Relaxed crystal structures

EuPb2P2 (P63/mmc), relaxed in r2SCAN+rVV10:
{"group": "P6_3/mmc", "cell": {"a": 4.108, "c": 20.709}, "sites": [["Eu", "2a", 0, 0, 0], ["Pb", "4f", "1/3", "2/3", 0.1551], ["P", "4f", "1/3", "2/3", 0.5854]]}

BaNi2P2 (I4/mmm), relaxed in r2SCAN+rVV10:
{"group": "I4/mmm", "cell": {"a": 3.893, "c": 11.947}, "sites": [["Ba", "2a", 0, 0, 0], ["Ni", "4d", 0, 0.5, 0.25], ["P", "4e", 0, 0, 0.3405]]}

SrNi2P2 (I4/mmm), relaxed in r2SCAN+rVV10:
{"group": "I4/mmm", "cell": {"a": 3.879, "c": 10.985}, "sites": [["Sr", "2a", 0, 0, 0], ["Ni", "4d", 0, 0.5, 0.25], ["P", "4e", 0, 0, 0.3497]]}

NaNi2P2 (I4/mmm), relaxed in r2SCAN+rVV10:
{"group": "I4/mmm", "cell": {"a": 3.815, "c": 9.22}, "sites": [["Na", "2a", 0, 0, 0], ["Ni", "4d", 0, 0.5, 0.25], ["P", "4e", 0, 0, 0.3779]]}

CaNi2P2 (I4/mmm), relaxed in r2SCAN+rVV10:
{"group": "I4/mmm", "cell": {"a": 3.877, "c": 9.286}, "sites": [["Ca", "2a", 0, 0, 0], ["Ni", "4d", 0, 0.5, 0.25], ["P", "4e", 0, 0, 0.3755]]}

MnNi2P2 (I4/mmm), relaxed in r2SCAN+rVV10:
{"group": "I4/mmm", "cell": {"a": 3.726, "c": 9.079}, "sites": [["Mn", "2a", 0, 0, 0], ["Ni", "4d", 0, 0.5, 0.25], ["P", "4e", 0, 0, 0.3825]]}

MnBe2P2 (P42/nmc), relaxed in r2SCAN+rVV10:
{"group": "P4_2/nmc", "origin": 1, "cell": {"a": 3.638, "c": 11.403}, "sites": [["Mn", "2a", 0, 0, 0], ["Be", "4c", 0, 0, 0.2539], ["P", "4d", 0, 0.5, 0.1405]]}

MnBe2P2 (Ibam), relaxed in r2SCAN+rVV10:
{"group": "Ibam", "cell": {"a": 5.104, "b": 11.161, "c": 5.359}, "sites": [["Mn", "4a", 0, 0, 0.25], ["Be", "8g", 0, 0.2536, 0.25], ["P", "8j", 0.2443, 0.1402, 0]]}

Be2ZnP2 (Ibam), no spin, relaxed in r2SCAN+rVV10:
{"group": "Ibam", "cell": {"a": 5.268, "b": 11.223, "c": 5.181}, "sites": [["Zn", "4a", 0, 0, 0.25], ["Be", "8g", 0, 0.2582, 0.25], ["P", "8j", 0.2374, 0.1426, 0]]}

SrFe2P2 (I4/mmm), relaxed in r2SCAN+rVV10:
{"group": "I4/mmm", "cell": {"a": 3.829, "c": 11.875}, "sites": [["Sr", "2a", 0, 0, 0], ["Fe", "4d", 0, 0.5, 0.25], ["P", "4e", 0, 0, 0.3541]]}

BaPd2P2 (P4/mmm), relaxed in r2SCAN+rVV10:
{"group": "P4/mmm", "cell": {"a": 4.255, "c": 5.674}, "sites": [["Ba", "1a", 0, 0, 0], ["Pd", "2e", 0, 0.5, 0.5], ["P", "2h", 0.5, 0.5, 0.2897]]}

NaNi2P2 (P4/mmm), relaxed in r2SCAN+rVV10:
{"group": "P4/mmm", "cell": {"a": 3.763, "c": 4.776}, "sites": [["Na", "1a", 0, 0, 0], ["Ni", "2e", 0, 0.5, 0.5], ["P", "2h", 0.5, 0.5, 0.2333]]}

Ni2SiP2 (P42/nmc), relaxed in PBE:
{"group": "P4_2/nmc", "origin": 1, "cell": {"a": 3.586, "c": 11.514}, "sites": [["Si", "2a", 0, 0, 0], ["Ni", "4c", 0, 0, 0.2663], ["P", "4d", 0, 0.5, 0.1255]]}

SrOs2P2 (I4/mmm), relaxed in r2SCAN+rVV10:
{"group": "I4/mmm", "cell": {"a": 4.048, "c": 11.234}, "sites": [["Sr", "2a", 0, 0, 0], ["Os", "4d", 0, 0.5, 0.25], ["P", "4e", 0, 0, 0.3516]]}

NaNi2P2 (I4/mmm), relaxed in PBE:
{"group": "I4/mmm", "cell": {"a": 3.881, "c": 9.27}, "sites": [["Na", "2a", 0, 0, 0], ["Ni", "4d", 0, 0.5, 0.25], ["P", "4e", 0, 0, 0.3769]]}
